Relaxed structures from a DFT study of interstitial Ni at the P core of the 30° Shockley partial in GaP (F-43m)

They can include metastable forms and reference structures, such as a clean host or a free molecule. Learned potentials proposed many of the starting structures, and made any amorphous part.

The defect in the dipole's cell (Ga288NiP288, charge -1, net moment 1 μB), relaxed in r2SCAN:
577
Lattice="20.6184 -18.908 0.9328 19.5518 18.908 -0.8187 0 0 15.4207" pbc="T T T"
P 12.022 9.051 -0.341
Ga 27.626 9.857 -0.281
P 16.536 5.897 -0.174
Ga 25.445 6.683 -0.199
P 18.745 9.037 -0.156
P 25.417 9.042 -0.203
Ga 14.264 9.828 -0.223
Ga 20.973 9.823 -0.152
P 14.288 12.193 -0.197
P 21.075 2.745 -0.068
Ga 16.593 3.537 -0.111
Ga 23.291 3.534 -0.093
P 23.228 5.893 -0.146
Ga 18.767 6.677 -0.144
P 20.979 12.184 -0.118
Ga 16.53 12.973 -0.125
Ga 23.203 12.976 -0.15
P 23.236 15.336 -0.075
Ga 14.536 0.395 0.041
Ga 21.184 0.386 0.043
P 16.59 15.332 -0.041
Ga 18.833 16.133 -0.016
P 12.339 -0.409 0.098
Ga 25.829 -2.748 0.229
Ga 8.612 -0.173 0.186
Ga 12.445 -2.766 0.253
P 28.17 -6.675 0.39
Ga 10.282 -5.935 0.422
P 10.254 -3.587 0.39
P 30.426 -3.45 0.388
Ga 30.409 -5.838 0.481
P 8.065 -6.707 0.564
Ga 5.886 -2.717 0.675
P 6.045 -0.335 0.742
Ga 32.693 -2.702 0.827
Ga 3.84 0.42 0.911
P 39.632 -0.408 1.069
Ga 37.434 0.397 1.123
P 32.866 -0.355 1.229
P 4.086 2.775 1.166
Ga 6.367 3.542 1.232
P 6.395 5.907 1.338
Ga 33.166 3.605 1.44
P 33.203 5.955 1.472
Ga 8.647 6.66 1.502
P 10.985 2.714 1.643
P 30.954 2.889 1.606
Ga 28.761 6.741 1.605
P 28.744 9.088 1.623
Ga 10.897 9.861 1.561
Ga 13.215 3.535 1.739
P 13.166 5.897 1.663
P 26.563 5.908 1.72
Ga 15.404 6.68 1.74
P 15.389 9.043 1.718
Ga 24.303 9.819 1.734
P 17.725 2.748 1.838
P 24.409 2.749 1.837
Ga 19.949 3.531 1.848
Ga 26.618 3.545 1.774
P 19.888 5.89 1.792
Ga 22.111 6.674 1.782
P 22.083 9.033 1.772
Ga 17.625 9.824 1.769
P 17.641 12.186 1.803
P 24.294 12.175 1.765
Ga 19.873 12.975 1.819
P 28.888 -0.391 1.88
Ga 24.538 0.389 1.935
P 19.924 15.335 1.902
Ga 22.155 16.139 1.878
P 15.63 -0.396 2.004
P 22.327 -0.404 1.97
Ga 17.846 0.391 1.974
P 18.012 -16.142 2.123
Ga 20.239 -15.348 2.094
P 20.236 -3.545 2.102
Ga 15.762 -2.753 2.115
Ga 22.46 -2.762 2.107
Ga 11.319 0.407 2.063
P 20.301 -12.985 2.168
Ga 15.867 -12.18 2.219
Ga 22.535 -12.202 2.181
P 15.871 -9.824 2.238
P 22.555 -9.838 2.206
Ga 18.092 -9.044 2.201
P 18.07 -6.685 2.18
P 24.782 -6.695 2.221
Ga 13.604 -5.904 2.244
Ga 20.294 -5.904 2.17
P 13.552 -3.545 2.188
P 26.975 -3.538 2.198
Ga 29.206 -2.71 2.238
Ga 30.939 0.63 2.238
Ga 24.792 -9.06 2.251
Ga 11.412 -9.04 2.347
Ga 27.017 -5.901 2.29
P 9.177 -0.521 2.334
P 29.285 -9.864 2.397
P 11.386 -6.682 2.356
P 31.535 -6.666 2.445
Ga 9.166 -2.882 2.372
Ga 6.951 -5.939 2.51
P 6.948 -3.587 2.568
Ga 33.786 -5.91 2.653
P 33.838 -3.547 2.736
Ga 36.103 -2.777 2.827
P 2.761 -0.4 2.849
Ga 7.039 0.427 2.832
Ga 0.553 0.4 2.909
P 36.332 -0.418 3.031
Ga 34.142 0.362 3.126
P 7.463 2.744 3.201
P 34.249 2.753 3.324
Ga 32.097 6.733 3.413
Ga 9.761 3.439 3.498
Ga 29.888 3.701 3.544
P 9.771 5.834 3.47
P 29.86 6.025 3.533
P 12.016 9.043 3.516
Ga 12.01 6.661 3.565
Ga 14.258 9.827 3.634
Ga 27.633 9.842 3.572
P 14.362 2.742 3.705
P 27.73 2.76 3.694
Ga 16.594 3.532 3.749
P 16.533 5.892 3.683
P 23.233 5.892 3.707
Ga 18.765 6.674 3.713
Ga 25.45 6.686 3.653
P 18.742 9.034 3.698
P 25.419 9.042 3.651
Ga 20.971 9.819 3.704
P 14.279 12.196 3.66
P 20.977 12.18 3.738
Ga 16.522 12.972 3.733
Ga 23.2 12.969 3.711
Ga 27.804 0.376 3.823
P 21.078 2.744 3.783
Ga 23.292 3.532 3.759
P 16.575 15.334 3.823
P 23.238 15.331 3.787
Ga 18.816 16.133 3.842
P 19 -0.401 3.896
P 25.609 -0.405 3.9
Ga 14.523 0.391 3.941
Ga 21.209 0.386 3.883
P 21.339 -16.139 4.016
Ga 23.583 -15.345 4.027
P 16.898 -3.546 4.038
Ga 19.112 -2.759 4.016
Ga 16.906 -15.349 4.066
P 16.966 -12.984 4.13
P 23.647 -12.982 4.114
Ga 19.189 -12.198 4.102
P 19.204 -9.835 4.125
Ga 21.433 -9.053 4.129
P 21.416 -6.692 4.106
Ga 16.953 -5.904 4.105
Ga 23.648 -5.913 4.134
P 23.592 -3.553 4.057
Ga 12.45 -2.773 4.127
Ga 25.82 -2.756 4.091
P 12.307 -0.415 4.059
Ga 25.891 -12.202 4.184
P 12.542 -9.829 4.244
P 25.919 -9.833 4.197
Ga 14.759 -9.045 4.173
P 14.736 -6.691 4.154
P 28.173 -6.668 4.245
P 30.439 -3.445 4.239
Ga 28.163 -9.048 4.297
Ga 10.274 -5.921 4.313
Ga 30.413 -5.833 4.334
P 10.244 -3.55 4.339
P 8.063 -6.713 4.419
Ga 5.91 -2.792 4.555
Ga 32.728 -2.732 4.669
Ga 31.005 0.628 4.72
P 6.058 -0.427 4.765
Ga 3.859 0.405 4.806
P 39.585 -0.405 4.929
Ga 37.383 0.398 4.999
P 4.072 2.768 5.027
P 33.053 -0.411 5.072
Ga 6.331 3.551 5.112
P 6.387 5.913 5.194
Ga 33.186 3.611 5.27
P 33.21 5.958 5.32
P 30.988 2.874 5.422
Ga 8.643 6.661 5.36
Ga 10.894 9.861 5.416
P 10.942 2.668 5.511
P 13.151 5.872 5.52
Ga 28.757 6.739 5.486
P 28.744 9.081 5.487
Ga 13.194 3.501 5.598
Ga 26.609 3.545 5.61
P 19.891 5.89 5.645
P 26.558 5.906 5.575
Ga 15.393 6.666 5.594
Ga 22.114 6.672 5.635
P 15.382 9.031 5.571
P 22.081 9.029 5.627
Ga 17.62 9.815 5.623
Ga 24.302 9.81 5.59
P 24.29 12.164 5.625
P 29.064 -0.34 5.727
P 17.739 2.748 5.691
P 24.403 2.747 5.693
Ga 19.959 3.532 5.702
P 17.636 12.176 5.656
Ga 19.866 12.967 5.674
Ga 22.138 16.133 5.734
P 15.706 -0.408 5.833
P 22.308 -0.408 5.834
Ga 17.9 0.392 5.812
Ga 24.508 0.387 5.812
P 19.913 15.328 5.751
P 17.998 -16.14 5.981
Ga 20.228 -15.345 5.952
P 20.295 -12.982 6.025
Ga 22.529 -12.195 6.041
P 18.07 -6.687 6.036
Ga 20.293 -5.906 6.026
P 13.59 -3.574 6.029
P 20.235 -3.548 5.958
Ga 15.791 -2.767 5.963
Ga 22.457 -2.765 5.965
Ga 11.177 0.356 6.031
Ga 15.872 -12.179 6.071
P 15.873 -9.824 6.093
P 22.554 -9.832 6.063
Ga 24.792 -9.05 6.114
Ga 18.094 -9.045 6.056
P 24.787 -6.684 6.08
Ga 13.625 -5.93 6.091
Ga 27.026 -5.887 6.146
P 26.996 -3.519 6.051
Ga 29.234 -2.677 6.087
Ga 11.426 -9.09 6.186
P 11.421 -6.749 6.181
P 29.281 -9.865 6.252
P 31.53 -6.666 6.301
Ga 6.954 -5.971 6.375
Ga 9.158 -2.89 6.363
Ga 33.78 -5.908 6.517
P 6.949 -3.627 6.458
P 33.823 -3.544 6.613
Ga 36.083 -2.764 6.692
P 2.714 -0.405 6.693
Ga 0.527 0.405 6.747
Ga 7.068 0.409 6.746
P 36.26 -0.4 6.92
Ga 34.052 0.424 7.044
P 7.456 2.737 7.05
P 9.154 -0.602 7.063
P 34.233 2.79 7.19
P 9.767 5.842 7.325
Ga 32.096 6.714 7.271
Ga 9.757 3.455 7.361
Ga 29.893 3.593 7.38
P 29.875 5.95 7.381
Ga 12.009 6.662 7.42
P 12.014 9.042 7.369
Ga 27.626 9.829 7.43
P 27.71 2.773 7.54
P 16.537 5.895 7.535
Ga 25.444 6.674 7.511
P 25.415 9.03 7.507
Ga 14.258 9.822 7.488
P 14.282 12.188 7.513
Ga 27.878 0.42 7.619
P 14.379 2.739 7.553
P 21.08 2.743 7.641
Ga 16.603 3.538 7.598
Ga 23.293 3.532 7.617
P 23.228 5.889 7.564
Ga 18.768 6.674 7.566
P 18.741 9.033 7.554
Ga 20.968 9.816 7.559
P 20.968 12.174 7.594
Ga 16.523 12.968 7.585
Ga 23.19 12.96 7.567
P 23.208 15.316 7.642
P 25.665 -0.394 7.729
Ga 14.635 0.393 7.75
P 16.579 15.329 7.668
Ga 18.817 16.131 7.695
P 12.48 -0.451 7.826
P 18.998 -0.402 7.764
Ga 21.202 0.385 7.75
P 21.331 -16.138 7.87
Ga 16.902 -15.343 7.928
Ga 23.573 -15.344 7.892
P 16.903 -3.551 7.9
P 23.598 -3.546 7.913
Ga 19.116 -2.76 7.875
Ga 25.828 -2.748 7.94
P 16.962 -12.979 7.99
P 23.643 -12.982 7.97
Ga 19.187 -12.195 7.961
P 19.204 -9.832 7.983
Ga 14.756 -9.057 8.031
Ga 21.433 -9.05 7.988
P 14.738 -6.701 8.016
P 21.418 -6.688 7.963
Ga 16.954 -5.909 7.964
Ga 23.65 -5.908 7.992
Ga 12.498 -2.816 7.968
Ga 25.889 -12.211 8.051
P 12.539 -9.845 8.107
P 25.917 -9.84 8.057
P 28.169 -6.671 8.102
Ga 10.321 -6.068 8.143
P 10.352 -3.755 8.141
P 30.425 -3.448 8.099
Ga 28.16 -9.052 8.155
Ga 30.408 -5.836 8.192
P 8.073 -6.741 8.275
Ga 5.864 -2.792 8.406
Ga 32.693 -2.7 8.537
P 5.901 -0.423 8.581
Ga 3.751 0.415 8.663
P 39.602 -0.409 8.778
Ga 37.412 0.399 8.832
P 32.867 -0.353 8.939
P 4.059 2.765 8.886
Ga 6.34 3.517 8.986
P 6.389 5.887 9.057
Ga 33.165 3.605 9.153
P 33.202 5.954 9.188
Ga 8.641 6.654 9.222
P 9.21 -0.613 9.343
P 10.991 2.69 9.339
P 30.953 2.889 9.318
Ga 28.761 6.729 9.317
P 28.747 9.072 9.336
Ga 10.893 9.857 9.271
Ga 13.218 3.524 9.444
P 13.164 5.889 9.37
P 26.562 5.901 9.432
Ga 15.402 6.676 9.449
P 15.385 9.038 9.428
Ga 24.304 9.814 9.444
P 17.737 2.749 9.546
P 24.409 2.747 9.549
Ga 26.617 3.54 9.486
P 19.891 5.891 9.501
Ga 22.113 6.673 9.492
P 22.083 9.03 9.482
Ga 17.621 9.819 9.479
P 17.632 12.18 9.513
P 24.298 12.168 9.474
Ga 19.863 12.967 9.531
P 28.887 -0.391 9.592
Ga 24.538 0.388 9.649
Ga 19.957 3.533 9.557
P 19.903 15.326 9.611
Ga 22.128 16.129 9.593
P 15.702 -0.405 9.705
P 22.328 -0.404 9.686
Ga 11.314 0.36 9.678
Ga 17.895 0.393 9.683
P 18.003 -16.14 9.835
Ga 20.229 -15.344 9.812
P 20.238 -3.545 9.817
Ga 15.796 -2.764 9.824
Ga 22.461 -2.762 9.821
P 20.296 -12.982 9.882
Ga 15.866 -12.182 9.933
Ga 22.531 -12.2 9.902
P 22.552 -9.837 9.921
Ga 18.091 -9.045 9.914
P 18.07 -6.686 9.896
P 24.78 -6.697 9.938
Ga 20.294 -5.904 9.883
P 13.599 -3.577 9.898
P 26.973 -3.538 9.91
Ga 29.204 -2.71 9.95
P 15.87 -9.826 9.954
Ga 24.791 -9.063 9.975
Ga 13.627 -5.933 9.952
Ga 27.015 -5.901 10.004
Ga 9.2 -2.908 9.995
Ga 30.939 0.63 9.951
P 29.28 -9.87 10.108
Ga 11.431 -9.101 10.061
P 11.429 -6.764 10.068
P 31.532 -6.669 10.154
Ga 6.963 -5.957 10.218
P 6.976 -3.614 10.275
Ga 33.783 -5.912 10.363
P 33.834 -3.549 10.447
Ga 7.181 0.326 10.442
Ga 36.099 -2.778 10.54
P 2.682 -0.414 10.569
Ga 0.503 0.403 10.626
P 36.328 -0.419 10.747
Ga 34.139 0.363 10.841
P 7.513 2.664 10.887
P 34.246 2.754 11.039
Ga 32.098 6.729 11.137
Ga 9.788 3.431 11.204
P 9.777 5.828 11.174
P 29.86 6.024 11.249
P 12.016 9.043 11.224
Ga 29.887 3.7 11.258
Ga 12.012 6.662 11.273
Ga 14.258 9.828 11.344
Ga 27.633 9.838 11.282
P 14.371 2.747 11.407
P 27.729 2.759 11.407
P 16.537 5.895 11.39
P 23.232 5.892 11.418
Ga 18.767 6.674 11.421
Ga 25.449 6.684 11.365
P 18.743 9.033 11.408
P 25.419 9.04 11.361
Ga 20.97 9.818 11.414
P 14.277 12.196 11.371
P 20.974 12.176 11.446
Ga 16.52 12.971 11.445
Ga 23.197 12.966 11.416
Ga 27.803 0.375 11.536
P 21.078 2.745 11.496
Ga 16.599 3.536 11.453
Ga 23.292 3.532 11.471
P 16.572 15.332 11.535
P 23.232 15.32 11.484
P 12.365 -0.425 11.646
P 19.002 -0.399 11.624
P 25.608 -0.405 11.615
Ga 14.553 0.394 11.593
Ga 21.209 0.387 11.604
Ga 18.812 16.131 11.556
P 21.33 -16.14 11.73
Ga 19.115 -2.757 11.734
Ga 23.58 -15.353 11.759
Ga 16.901 -15.348 11.781
P 16.962 -12.983 11.846
P 23.646 -12.989 11.83
Ga 19.186 -12.196 11.817
P 19.201 -9.833 11.84
Ga 21.43 -9.052 11.844
P 21.414 -6.69 11.821
Ga 16.954 -5.903 11.823
Ga 23.646 -5.911 11.848
P 23.59 -3.551 11.772
P 16.902 -3.545 11.763
Ga 12.467 -2.782 11.804
Ga 25.819 -2.756 11.804
Ga 25.9 -12.237 11.92
P 25.923 -9.858 11.916
Ga 14.759 -9.046 11.892
P 14.738 -6.692 11.881
P 10.283 -3.613 11.943
P 30.438 -3.447 11.95
P 12.545 -9.835 11.98
Ga 28.161 -9.055 12.012
P 28.172 -6.674 11.956
Ga 10.293 -5.962 11.978
Ga 30.412 -5.837 12.046
P 8.071 -6.721 12.128
Ga 5.895 -2.775 12.232
Ga 32.728 -2.734 12.381
P 6.082 -0.441 12.408
Ga 31.006 0.627 12.433
Ga 3.892 0.371 12.463
P 39.574 -0.408 12.655
Ga 37.377 0.397 12.719
P 4.093 2.734 12.73
P 33.053 -0.413 12.787
Ga 6.391 3.415 12.851
P 6.41 5.83 12.912
Ga 33.185 3.611 12.988
P 33.21 5.959 13.043
P 30.988 2.873 13.135
Ga 8.645 6.642 13.07
Ga 10.893 9.856 13.126
P 10.984 2.701 13.206
P 13.166 5.893 13.226
Ga 28.757 6.747 13.199
P 28.743 9.091 13.203
Ga 13.207 3.528 13.299
Ga 26.609 3.548 13.322
P 26.559 5.91 13.287
Ga 15.403 6.678 13.302
Ga 22.114 6.674 13.346
P 15.389 9.041 13.281
P 22.084 9.032 13.337
Ga 17.625 9.821 13.333
Ga 24.305 9.819 13.299
P 24.298 12.174 13.329
P 9.055 -0.501 13.387
P 29.064 -0.341 13.438
P 24.402 2.749 13.405
P 17.731 2.75 13.402
Ga 19.954 3.532 13.413
P 19.89 5.891 13.356
P 17.641 12.181 13.366
Ga 19.872 12.971 13.382
Ga 22.152 16.134 13.437
P 15.658 -0.397 13.548
Ga 11.212 0.356 13.538
Ga 17.866 0.393 13.53
Ga 24.506 0.389 13.527
P 19.923 15.33 13.46
P 22.305 -0.406 13.554
P 17.997 -16.142 13.694
Ga 20.227 -15.347 13.667
P 20.295 -12.984 13.737
Ga 20.291 -5.904 13.741
P 13.565 -3.55 13.747
P 20.232 -3.545 13.676
Ga 15.772 -2.754 13.676
Ga 22.455 -2.763 13.679
Ga 15.871 -12.177 13.787
Ga 22.53 -12.198 13.754
P 15.871 -9.821 13.812
P 22.554 -9.834 13.774
Ga 24.794 -9.055 13.822
Ga 18.092 -9.042 13.772
P 18.068 -6.684 13.754
P 24.789 -6.688 13.789
Ga 13.611 -5.908 13.806
P 26.996 -3.521 13.762
Ga 29.234 -2.678 13.798
Ga 11.418 -9.057 13.911
P 11.401 -6.707 13.906
Ga 27.026 -5.889 13.856
Ga 9.153 -2.812 13.859
P 29.282 -9.878 13.96
P 31.53 -6.669 14.011
Ga 6.957 -5.935 14.076
P 6.956 -3.594 14.139
Ga 33.78 -5.91 14.228
Ni 7.008 0.505 14.223
P 33.824 -3.545 14.325
Ga 36.085 -2.766 14.406
P 2.755 -0.407 14.384
Ga 0.561 0.399 14.454
P 36.263 -0.402 14.64
Ga 34.055 0.421 14.76
P 7.526 2.626 14.824
P 34.236 2.787 14.903
P 9.786 5.851 15.034
Ga 32.091 6.732 14.987
Ga 9.754 3.464 15.052
Ga 29.894 3.597 15.092
P 29.875 5.956 15.093
Ga 12.019 6.673 15.127
Ga 27.88 0.422 15.329
P 14.366 2.749 15.264
P 27.711 2.776 15.251
P 25.667 -0.393 15.439
P 18.971 -0.399 15.48
P 21.345 -16.141 15.575
Ga 23.594 -15.357 15.586
Ga 16.904 -15.345 15.64
P 16.883 -3.54 15.615
P 23.6 -3.546 15.622
Ga 19.101 -2.756 15.589
P 16.964 -12.981 15.701
P 23.652 -12.991 15.674
Ga 19.189 -12.196 15.672
Ga 25.903 -12.226 15.741
P 19.206 -9.833 15.694
Ga 21.434 -9.05 15.696
Ga 14.75 -9.041 15.745
P 14.723 -6.683 15.732
P 21.419 -6.689 15.673
Ga 16.942 -5.899 15.677
Ga 23.651 -5.907 15.699
P 25.922 -9.851 15.757
P 12.53 -9.819 15.828
Ga 28.163 -9.056 15.861
